Relaxed surfaces of AgInTeSe (Cc)

Miller indices refer to the conventional cell with roughly a = 8.9 Å, b = 8.9 Å, c = 7.6 Å, beta = 126.1°. A slab's termination, or an adsorbate's site, needn't be the most stable one. Unless it was free, the lattice is the bulk crystal's, which may come from another functional.

A (11-1) slab (6 Ag, 6 In, 6 Se and 6 Te atoms), relaxed in r2SCAN+rVV10 with the first 11 atoms held:
24
Lattice="6.2905 0 0 3.07 6.8712 0 0 0 30.6175" pbc="T T F"
Te 6.23 6.192 12.165
Ag 4.498 4.133 12.826
Te 6.226 2.072 13.533
Ag 7.785 6.785 14.392
Se 3.097 4.778 14.977
In 1.624 2.729 15.654
Se 3.081 0.664 16.335
In 4.632 5.507 16.969
Te 6.236 3.379 17.791
Ag 4.504 1.32 18.453
Te 3.012 6.13 19.16
Te 6.693 4.769 7.523
Ag 4.712 6.274 8.359
Ag 4.985 3.396 9.096
Se 6.162 0.845 9.391
In 7.802 5.533 9.929
Se 3.019 3.502 10.74
In 1.533 1.421 11.336
Ag 7.576 4.154 20.107
Se 2.941 2.055 20.477
In 4.677 6.778 21.327
In 5.02 2.57 21.888
Se 6.174 4.832 22.203
Te 6.153 0.6 23.357

A (010) slab (6 Ag, 6 In, 6 Se and 6 Te atoms), relaxed in r2SCAN+rVV10:
24
Lattice="7.5259 0 0 2.3938 7.2611 0 0 0 25.7775" pbc="T T F"
Te 3.078 3.59 6.752
Se 5.654 0.043 7.473
In 3.424 1.235 8.016
Ag 8.556 4.755 8.068
Ag 3.84 4.33 9.273
Se 4.219 7.101 9.482
In 6.951 0.874 9.558
Te 6.631 3.656 9.666
Ag 3.036 1.01 11.532
Se 2.935 3.672 11.695
Te 5.618 0.053 11.892
In 7.987 4.514 11.953
In 4.224 4.514 13.824
Te 1.855 0.053 13.886
Se 6.698 3.672 14.082
Ag 6.799 1.01 14.245
Te 2.869 3.656 16.112
In 3.188 0.874 16.219
Se 7.982 7.101 16.295
Ag 7.603 4.33 16.505
Ag 4.793 4.755 17.709
In 7.187 1.235 17.762
Se 1.891 0.043 18.305
Te 6.841 3.59 19.026

A (11-1) slab (6 Ag, 6 In, 6 Se and 6 Te atoms), relaxed in r2SCAN+rVV10 with the first 11 atoms held:
24
Lattice="6.2905 0 0 3.07 6.8712 0 0 0 30.6937" pbc="T T F"
Ag 7.791 3.972 12.241
Se 3.103 1.965 12.826
In 4.7 6.787 13.503
Se 6.157 4.722 14.184
In 4.638 2.694 14.818
Te 6.242 0.566 15.64
Ag 7.58 5.378 16.302
Te 3.018 3.317 17.009
Ag 1.507 1.159 17.867
Se 6.179 6.023 18.453
In 4.707 3.974 19.129
Se 3.042 4.738 7.304
Se 3.141 0.552 8.33
In 2.022 2.834 8.583
In 4.621 5.544 9.155
Te 6.094 3.312 10.128
Ag 4.326 1.168 10.584
Te 3.019 6.139 11.388
Se 6.111 1.847 19.765
In 7.61 6.744 20.544
Te 2.866 4.465 21.194
Ag 1.725 1.842 21.476
Ag 4.698 5.939 22.352
Te 3.593 0.65 23.027

A (110) slab (6 Ag, 6 In, 6 Se and 6 Te atoms), relaxed in r2SCAN+rVV10 with the first 11 atoms held:
24
Lattice="6.2905 0 0 3.0762 6.937 0 0 0 30.2971" pbc="T T F"
Te 6.236 4.863 11.951
Ag 4.715 0.079 12.773
Se 3.081 2.093 13.302
Ag 4.504 4.194 14.008
Se 3.103 6.317 14.743
In 1.562 1.421 15.317
Te 6.232 3.563 16.093
In 7.921 5.667 16.801
Te 3.166 0.843 17.524
Ag 4.721 2.997 18.346
Se 3.087 5.011 18.875
Se 5.796 6.096 7.431
Ag 7.697 4.709 8.2
Ag 4.214 0.739 8.77
Se 3.211 3.293 9.189
In 4.725 5.432 9.657
Te 6.273 0.616 10.524
In 1.633 2.767 11.222
Ag 4.726 6.905 19.677
Se 6.527 2.248 20.142
In 7.858 4.409 20.94
In 4.458 1.815 21.573
Te 6.175 6.393 21.951
Te 3.349 3.848 22.979

A (20-1) slab (6 Ag, 6 In, 6 Se and 6 Te atoms), relaxed in r2SCAN+rVV10 with the first 8 atoms held:
24
Lattice="7.5885 0 0 -2.3689 7.2092 0 0 0 25.6951" pbc="T T F"
In 4.452 0.809 11.645
Se 1.963 0 11.726
Te 4.573 3.594 11.73
Ag -0.416 4.577 11.827
In 0.772 0.904 13.868
Se 0.763 3.521 13.949
Ag 3.26 4.352 14.05
Te 3.383 7.128 13.953
Te 1.826 0.062 6.751
Se 4.441 3.652 7.361
In -0.932 4.868 7.886
Ag 4 1.074 8.01
Ag 0.948 0.524 9.299
In 3.225 4.563 9.458
Te 0.698 3.404 9.562
Se 3.424 7.172 9.561
Se 4.591 3.349 16.148
In -0.558 4.323 16.077
Te -0.253 7.11 16.092
Ag 4.877 0.621 16.522
Ag 0.165 0.892 17.707
In 3.078 4.755 17.692
Te 0.694 3.523 18.438
Se 3.379 6.972 18.808

A (22-3) slab (10 Ag, 10 In, 10 Se and 10 Te atoms), relaxed in r2SCAN+rVV10 with the first 8 atoms held:
40
Lattice="6.2905 0 0 -0.1566 17.4856 0 0 0 23.426" pbc="T T F"
In 1.405 15.314 11.622
In 1.624 2.127 11.693
Se 3.097 4.285 11.712
Te 3.006 8.693 11.685
Ag 1.277 10.871 11.679
Te 3.009 13.034 11.715
Se 2.925 17.437 11.674
Ag 1.495 6.373 11.804
Te 3.356 0.063 6.765
Te 3.244 13.155 7.021
Se 3.114 4.438 7.065
Se 3.146 8.679 7.323
In 2.069 2.169 7.781
In 2.005 6.514 8.044
Ag 1.994 10.968 7.959
Ag 1.98 15.407 7.969
In 4.639 13.175 9.344
Ag 4.164 17.215 9.313
Ag 4.398 4.183 9.385
In 4.662 8.918 9.431
Te 6.198 2.036 9.471
Se 6.166 10.995 9.468
Se 6.14 15.337 9.523
Te 6.065 6.456 9.599
Se 6.121 6.444 13.838
Se 5.988 10.921 13.821
Te 6.244 2.025 13.931
In 4.707 8.591 13.915
Te 6.038 15.317 13.898
In 4.566 4.287 13.976
Ag 4.21 0.042 14.066
Ag 4.383 13.073 14.136
In 1.82 10.984 15.228
Ag 1.885 6.349 15.389
Ag 2.204 1.895 15.549
In 1.948 15.319 15.53
Te 3.072 8.736 16.179
Se 2.885 13.027 16.327
Te 3.279 4.275 16.366
Se 3.17 17.242 16.495

A (221) slab (10 Ag, 10 In, 10 Se and 10 Te atoms), relaxed in r2SCAN+rVV10 with the first 8 atoms held:
40
Lattice="6.2905 0 0 -0.132 17.6923 0 0 0 23.3337" pbc="T T F"
In 1.562 2.202 11.57
Te 6.232 4.478 11.632
In 1.63 6.698 11.641
Se 6.164 13.313 11.631
Ag 1.296 15.53 11.64
Se 0.027 0.083 11.669
Te -0.049 8.932 11.662
Ag 1.507 11.235 11.763
Te 6.13 4.47 6.745
Te 6.241 0.022 6.976
Se 5.949 8.758 7.132
Se 6.071 13.384 7.342
In 1.138 2.4 7.823
Ag 0.708 10.972 7.785
Ag 0.971 6.666 7.945
In 1.028 15.492 8.05
Ag 4.902 4.602 9.184
In 4.652 8.732 9.289
Ag 4.912 0.36 9.415
Te 2.947 11.006 9.393
Se 3.114 2.361 9.458
Se 3.102 6.611 9.486
In 4.623 13.177 9.5
Te 3.225 15.651 9.624
Se 3.339 11.021 13.675
In 4.593 13.37 13.745
Se 3.11 6.552 13.811
Te 3.005 15.613 13.834
In 4.874 0.167 13.93
Te 3.138 2.377 13.871
Ag 4.728 8.649 13.988
Ag 5.077 4.427 14.136
In 1.218 11.064 15.061
In 1.086 6.478 15.382
Ag 0.873 2.419 15.471
Ag 0.835 15.744 15.481
Te 6.158 13.237 16.059
Se 6.063 0.178 16.15
Te 0.028 8.898 16.27
Se 6.177 4.601 16.47
